Relaxed structures: Immm Rb2PtS2(011) on F-43m BeSe(111)A

4 cells of Rb2PtS2(011) on 8 of BeSe(111)A, with [100] along [10-1]; the film is strained by +3.6% and +0.1% in the plane and −1.4% along its normal. The learned potential PET-MAD placed the film on the substrate, for up to three pairs of terminations. DFT then relaxed up to 6 Å on each side of the interface, with the rest of the substrate held and the rest of the film rigid, and the same atoms of each slab alone.

The interface (64 Be, 16 Pt, 32 Rb, 32 S and 64 Se atoms), relaxed in r2SCAN+rVV10:
208
Lattice="7.291 0 0 0 12.6283 0 0 0 57.6" pbc="T T F"
Be 1.828 3.153 6.688
Be 5.473 9.467 6.688
Se 5.47 1.049 6.752
Se 1.827 1.054 6.785
Se 0.009 4.203 6.785
Se 3.643 4.205 6.787
Se 1.825 7.363 6.752
Se 5.473 7.368 6.785
Se 3.655 10.517 6.785
Se 7.289 10.519 6.787
Be 3.772 2.031 7.656
Be 7.172 2.031 7.652
Be 5.473 5.257 7.726
Be 1.823 5.4 7.656
Be 0.126 8.345 7.656
Be 3.527 8.345 7.652
Be 1.827 11.571 7.726
Be 5.469 11.714 7.656
Se 0 2.102 9.882
Se 3.65 2.103 9.885
Se 1.825 5.264 9.885
Se 5.47 5.261 9.902
Se 0.004 8.418 9.885
Se 3.646 8.416 9.882
Se 1.825 11.575 9.902
Se 5.471 11.578 9.885
Be 3.667 0.012 10.626
Be 7.273 0.012 10.627
Be 5.471 3.134 10.626
Be 1.823 3.156 10.62
Be 0.022 6.326 10.626
Be 3.628 6.326 10.627
Be 1.825 9.448 10.626
Be 5.468 9.471 10.62
Se 0 0 12.85
Se 3.646 0 12.85
Se 1.823 3.157 12.85
Se 5.468 3.157 12.85
Se 0 6.314 12.85
Se 3.646 6.314 12.85
Se 1.823 9.471 12.85
Se 5.468 9.471 12.85
Be 1.823 1.052 13.595
Be 5.468 1.052 13.595
Be 0 4.209 13.595
Be 3.646 4.209 13.595
Be 1.823 7.367 13.595
Be 5.468 7.367 13.595
Be 0 10.524 13.595
Be 3.646 10.524 13.595
Se 1.823 1.052 15.827
Se 5.468 1.052 15.827
Se 0 4.209 15.827
Se 3.646 4.209 15.827
Se 1.823 7.367 15.827
Se 5.468 7.367 15.827
Se 0 10.524 15.827
Se 3.646 10.524 15.827
Be 0 2.105 16.571
Be 3.646 2.105 16.571
Be 1.823 5.262 16.571
Be 5.468 5.262 16.571
Be 0 8.419 16.571
Be 3.646 8.419 16.571
Be 1.823 11.576 16.571
Be 5.468 11.576 16.571
Se 0 2.105 18.803
Se 3.646 2.105 18.803
Se 1.823 5.262 18.803
Se 5.468 5.262 18.803
Se 0 8.419 18.803
Se 3.646 8.419 18.803
Se 1.823 11.576 18.803
Se 5.468 11.576 18.803
Be 0 0 19.548
Be 3.646 0 19.548
Be 1.823 3.157 19.548
Be 5.468 3.157 19.548
Be 0 6.314 19.548
Be 3.646 6.314 19.548
Be 1.823 9.471 19.548
Be 5.468 9.471 19.548
Se 0 0 21.78
Se 3.646 0 21.78
Se 1.823 3.157 21.78
Se 5.468 3.157 21.78
Se 0 6.314 21.78
Se 3.646 6.314 21.78
Se 1.823 9.471 21.78
Se 5.468 9.471 21.78
Be 1.823 1.052 22.524
Be 5.468 1.052 22.524
Be 0 4.209 22.524
Be 3.646 4.209 22.524
Be 1.823 7.367 22.524
Be 5.468 7.367 22.524
Be 0 10.524 22.524
Be 3.646 10.524 22.524
Se 3.64 4.208 24.744
Se 7.277 4.211 24.742
Se 0.003 10.523 24.744
Se 3.657 10.525 24.743
Se 5.519 1.047 24.766
Se 1.855 1.054 24.755
Se 1.788 7.368 24.755
Se 5.416 7.362 24.766
Be 0.056 2.127 25.548
Be 3.698 2.116 25.461
Be 1.817 5.248 25.49
Be 5.437 5.245 25.524
Be 3.586 8.441 25.548
Be 7.236 8.431 25.46
Be 1.826 11.563 25.49
Be 5.496 11.559 25.524
Be 7.257 6.204 27.593
Be 3.675 12.518 27.593
Se 0.146 2.069 27.741
Se 3.783 2.101 27.722
Se 1.847 5.26 27.712
Se 3.493 8.383 27.741
Se 7.148 8.415 27.721
Se 1.793 11.574 27.712
Se 5.383 5.242 27.781
Se 5.548 11.556 27.781
Be 1.904 3.167 28.426
Be 1.735 9.482 28.425
Be 5.76 3.183 28.463
Be 5.17 9.497 28.463
Rb 0.451 0.138 30.263
Rb 3.186 6.453 30.264
Rb 4.19 0.21 30.529
Rb 6.737 6.525 30.529
S 2.313 2.954 30.643
S 1.323 9.268 30.642
S 5.974 2.95 30.662
S 4.953 9.265 30.661
Pt 0.556 3.818 31.904
Pt 4.2 3.821 31.897
Pt 3.079 10.132 31.904
Pt 6.727 10.135 31.897
S 2.384 4.715 33.144
S 1.252 11.029 33.144
S 6.027 4.677 33.175
S 4.899 10.991 33.175
Rb 6.395 1.337 33.729
Rb 4.527 7.651 33.729
Rb 2.719 1.38 33.751
Rb 0.913 7.694 33.752
Rb 0.905 4.511 35.966
Rb 4.551 4.511 35.966
Rb 2.728 10.826 35.966
Rb 6.373 10.826 35.966
S 0.905 1.063 36.53
S 4.551 1.063 36.53
S 2.728 7.377 36.53
S 6.374 7.377 36.53
Pt 2.728 2.001 37.738
Pt 6.374 2.001 37.738
Pt 0.905 8.315 37.738
Pt 4.551 8.315 37.738
S 0.905 2.939 38.945
S 4.551 2.939 38.945
S 2.728 9.253 38.945
S 6.374 9.253 38.945
Rb 2.728 5.804 39.509
Rb 6.373 5.804 39.509
Rb 0.905 12.119 39.509
Rb 4.551 12.119 39.509
Rb 2.728 2.679 41.72
Rb 6.373 2.679 41.72
Rb 0.905 8.993 41.72
Rb 4.551 8.993 41.72
S 0.905 5.544 42.285
S 4.551 5.544 42.285
S 2.728 11.858 42.285
S 6.374 11.858 42.285
Pt 0.905 0.169 43.492
Pt 4.551 0.169 43.492
Pt 2.728 6.483 43.492
Pt 6.374 6.483 43.492
S 2.728 1.106 44.7
S 6.374 1.106 44.7
S 0.905 7.42 44.7
S 4.551 7.42 44.7
Rb 0.905 3.972 45.264
Rb 4.551 3.972 45.264
Rb 2.728 10.286 45.264
Rb 6.373 10.286 45.264
Rb 0.901 0.845 47.437
Rb 4.547 0.845 47.437
Rb 2.724 7.159 47.437
Rb 6.37 7.159 47.437
S 2.724 3.715 48.061
S 6.369 3.715 48.061
S 0.901 10.029 48.061
S 4.546 10.029 48.061
Pt 0.901 4.696 49.244
Pt 4.546 4.696 49.244
Pt 2.724 11.01 49.244
Pt 6.369 11.01 49.244
S 2.725 5.637 50.447
S 6.37 5.637 50.447
S 0.902 11.951 50.447
S 4.548 11.951 50.447
Rb 2.726 2.128 50.93
Rb 6.372 2.128 50.93
Rb 0.904 8.443 50.93
Rb 4.549 8.443 50.93

The strained slab of Immm Rb2PtS2(011) alone (16 Pt, 32 Rb and 32 S atoms), relaxed in r2SCAN+rVV10:
80
Lattice="7.291 0 0 0 12.6283 0 0 0 34.56" pbc="T T F"
Rb 0.893 0.01 6.999
Rb 4.537 0.009 6.998
Rb 2.714 6.326 7.001
Rb 6.36 6.321 6.997
S 2.716 2.819 7.432
S 6.361 2.818 7.431
S 0.892 9.133 7.432
S 4.538 9.133 7.433
Pt 0.893 3.756 8.642
Pt 4.539 3.756 8.642
Pt 2.716 10.07 8.642
Pt 6.361 10.071 8.643
S 2.716 4.718 9.842
S 6.362 4.718 9.843
S 0.893 11.032 9.843
S 4.538 11.033 9.843
Rb 2.718 1.305 10.451
Rb 6.365 1.304 10.451
Rb 0.895 7.618 10.451
Rb 4.542 7.619 10.452
Rb 0.896 4.48 12.63
Rb 4.542 4.48 12.63
Rb 2.719 10.794 12.63
Rb 6.365 10.794 12.63
S 0.897 1.032 13.194
S 4.542 1.032 13.194
S 2.719 7.346 13.194
S 6.365 7.346 13.194
Pt 2.719 1.97 14.402
Pt 6.365 1.97 14.402
Pt 0.897 8.284 14.402
Pt 4.542 8.284 14.402
S 0.897 2.908 15.609
S 4.542 2.908 15.609
S 2.719 9.222 15.609
S 6.365 9.222 15.609
Rb 2.719 5.773 16.173
Rb 6.365 5.773 16.173
Rb 0.897 12.087 16.173
Rb 4.542 12.087 16.173
Rb 2.719 2.647 18.384
Rb 6.365 2.647 18.384
Rb 0.896 8.962 18.384
Rb 4.542 8.962 18.384
S 0.897 5.513 18.949
S 4.542 5.513 18.949
S 2.719 11.827 18.949
S 6.365 11.827 18.949
Pt 0.897 0.137 20.156
Pt 4.542 0.137 20.156
Pt 2.719 6.451 20.156
Pt 6.365 6.451 20.156
S 2.719 1.075 21.364
S 6.365 1.075 21.364
S 0.897 7.389 21.364
S 4.542 7.389 21.364
Rb 0.897 3.941 21.928
Rb 4.542 3.941 21.928
Rb 2.719 10.255 21.928
Rb 6.365 10.255 21.928
Rb 0.893 0.813 24.101
Rb 4.538 0.813 24.101
Rb 2.715 7.128 24.101
Rb 6.361 7.128 24.101
S 2.715 3.683 24.725
S 6.36 3.683 24.725
S 0.892 9.998 24.725
S 4.537 9.998 24.725
Pt 0.892 4.665 25.908
Pt 4.538 4.665 25.908
Pt 2.715 10.979 25.908
Pt 6.36 10.979 25.908
S 2.716 5.606 27.111
S 6.361 5.606 27.111
S 0.893 11.92 27.111
S 4.539 11.92 27.111
Rb 2.717 2.097 27.594
Rb 6.363 2.097 27.594
Rb 0.895 8.411 27.594
Rb 4.54 8.411 27.594

The interface (64 Be, 16 Pt, 32 Rb, 32 S and 64 Se atoms), relaxed in r2SCAN+rVV10:
208
Lattice="7.291 0 0 0 12.6283 0 0 0 61.44" pbc="T T F"
Se 1.846 1.063 6.89
Se 5.451 1.058 6.884
Se 3.643 4.186 6.884
Se 1.805 7.372 6.884
Se 5.492 7.377 6.89
Se 7.289 10.5 6.884
Be 0.001 1.642 7.812
Be 3.651 2.104 7.752
Be 2.219 5.487 7.809
Be 5.066 5.489 7.811
Be 3.646 7.956 7.812
Be 0.005 8.419 7.752
Be 1.421 11.804 7.811
Be 5.864 11.801 7.809
Se 0.002 2.123 9.961
Se 3.647 2.105 9.986
Se 1.807 5.252 9.958
Se 5.487 5.253 9.962
Se 0.001 8.419 9.986
Se 3.648 8.438 9.961
Se 1.841 11.567 9.962
Se 5.452 11.566 9.958
Be 0 0 10.714
Be 3.647 0.022 10.709
Be 1.843 3.148 10.709
Be 5.451 3.147 10.709
Be 0.002 6.337 10.709
Be 3.646 6.314 10.714
Be 1.806 9.461 10.709
Be 5.488 9.462 10.709
Se 0 0 12.936
Se 3.646 0 12.936
Se 1.823 3.157 12.936
Se 5.468 3.157 12.936
Se 0 6.314 12.936
Se 3.646 6.314 12.936
Se 1.823 9.471 12.936
Se 5.468 9.471 12.936
Be 1.823 1.052 13.68
Be 5.468 1.052 13.68
Be 0 4.209 13.68
Be 3.646 4.209 13.68
Be 1.823 7.367 13.68
Be 5.468 7.367 13.68
Be 0 10.524 13.68
Be 3.646 10.524 13.68
Se 1.823 1.052 15.912
Se 5.468 1.052 15.912
Se 0 4.209 15.912
Se 3.646 4.209 15.912
Se 1.823 7.367 15.912
Se 5.468 7.367 15.912
Se 0 10.524 15.912
Se 3.646 10.524 15.912
Be 0 2.105 16.657
Be 3.646 2.105 16.657
Be 1.823 5.262 16.657
Be 5.468 5.262 16.657
Be 0 8.419 16.657
Be 3.646 8.419 16.657
Be 1.823 11.576 16.657
Be 5.468 11.576 16.657
Se 0 2.105 18.889
Se 3.646 2.105 18.889
Se 1.823 5.262 18.889
Se 5.468 5.262 18.889
Se 0 8.419 18.889
Se 3.646 8.419 18.889
Se 1.823 11.576 18.889
Se 5.468 11.576 18.889
Be 0 0 19.633
Be 3.646 0 19.633
Be 1.823 3.157 19.633
Be 5.468 3.157 19.633
Be 0 6.314 19.633
Be 3.646 6.314 19.633
Be 1.823 9.471 19.633
Be 5.468 9.471 19.633
Se 0 0 21.866
Se 3.646 0 21.866
Se 1.823 3.157 21.866
Se 5.468 3.157 21.866
Se 0 6.314 21.866
Se 3.646 6.314 21.866
Se 1.823 9.471 21.866
Se 5.468 9.471 21.866
Be 1.823 1.052 22.61
Be 5.468 1.052 22.61
Be 0 4.209 22.61
Be 3.646 4.209 22.61
Be 1.823 7.367 22.61
Be 5.468 7.367 22.61
Be 0 10.524 22.61
Be 3.646 10.524 22.61
Se 1.817 1.073 24.83
Se 7.243 4.206 24.846
Se 1.831 7.387 24.83
Se 3.696 10.521 24.846
Se 5.463 1.032 24.889
Se 3.69 4.201 24.853
Se 5.477 7.346 24.888
Se 7.247 10.515 24.854
Be 1.819 5.243 25.413
Be 1.827 11.557 25.412
Be 3.645 2.097 25.603
Be 7.275 2.106 25.595
Be 0.004 8.41 25.604
Be 3.666 8.421 25.593
Be 5.468 5.289 25.763
Be 5.47 11.603 25.763
Se 1.838 5.226 27.559
Se 1.815 11.541 27.558
Se 3.624 2.085 27.909
Se 7.268 2.089 27.879
Se 0.028 8.402 27.911
Se 3.676 8.405 27.874
Be 1.801 3.194 28.133
Be 1.853 9.51 28.132
Be 5.451 3.24 28.186
Se 5.482 5.363 28.161
Be 5.49 9.557 28.188
Se 5.461 11.681 28.167
Be 3.344 6.274 28.795
Be 0.323 12.592 28.805
Be 3.141 0.041 28.878
Be 0.537 6.37 28.885
Se 1.693 0.205 30.479
Se 1.986 6.532 30.477
Rb 4.523 6.283 33.603
Rb 6.523 12.597 33.597
Rb 0.918 6.229 33.729
Rb 2.834 12.547 33.721
S 2.785 3.43 34.228
S 6.414 3.414 34.202
S 0.969 9.745 34.228
S 4.63 9.729 34.2
Pt 0.958 2.486 35.414
Pt 4.602 2.478 35.419
Pt 2.795 8.8 35.414
Pt 6.442 8.794 35.419
S 2.776 1.532 36.62
S 6.429 1.501 36.589
S 0.977 7.848 36.62
S 4.616 7.816 36.589
Rb 6.43 4.949 37.189
Rb 2.79 4.955 37.204
Rb 0.964 11.27 37.204
Rb 4.615 11.264 37.188
Rb 0.966 1.764 39.393
Rb 4.611 1.764 39.393
Rb 2.788 8.078 39.393
Rb 6.434 8.078 39.393
S 0.966 5.213 39.957
S 4.611 5.213 39.957
S 2.788 11.527 39.957
S 6.434 11.527 39.957
Pt 2.788 4.274 41.165
Pt 6.434 4.274 41.165
Pt 0.966 10.588 41.165
Pt 4.611 10.588 41.165
S 0.966 3.337 42.372
S 4.611 3.337 42.372
S 2.788 9.651 42.372
S 6.434 9.651 42.372
Rb 2.788 0.471 42.936
Rb 6.434 0.471 42.936
Rb 0.966 6.785 42.936
Rb 4.611 6.785 42.936
Rb 2.788 3.597 45.147
Rb 6.434 3.597 45.147
Rb 0.966 9.911 45.147
Rb 4.611 9.911 45.147
S 0.966 0.731 45.712
S 4.611 0.731 45.712
S 2.788 7.045 45.712
S 6.434 7.045 45.712
Pt 0.966 6.107 46.919
Pt 4.611 6.107 46.919
Pt 2.788 12.421 46.919
Pt 6.434 12.421 46.919
S 2.788 5.169 48.127
S 6.434 5.169 48.127
S 0.966 11.484 48.127
S 4.611 11.484 48.127
Rb 0.966 2.304 48.691
Rb 4.611 2.304 48.691
Rb 2.788 8.618 48.691
Rb 6.434 8.618 48.691
Rb 0.962 5.431 50.864
Rb 4.607 5.431 50.864
Rb 2.784 11.745 50.864
Rb 6.43 11.745 50.864
S 2.784 2.561 51.488
S 6.429 2.561 51.488
S 0.961 8.875 51.488
S 4.607 8.875 51.488
Pt 0.961 1.58 52.671
Pt 4.607 1.58 52.671
Pt 2.784 7.894 52.671
Pt 6.429 7.894 52.671
S 2.785 0.638 53.874
S 6.431 0.638 53.874
S 0.962 6.953 53.874
S 4.608 6.953 53.874
Rb 2.787 4.147 54.357
Rb 6.432 4.147 54.357
Rb 0.964 10.461 54.357
Rb 4.609 10.461 54.357
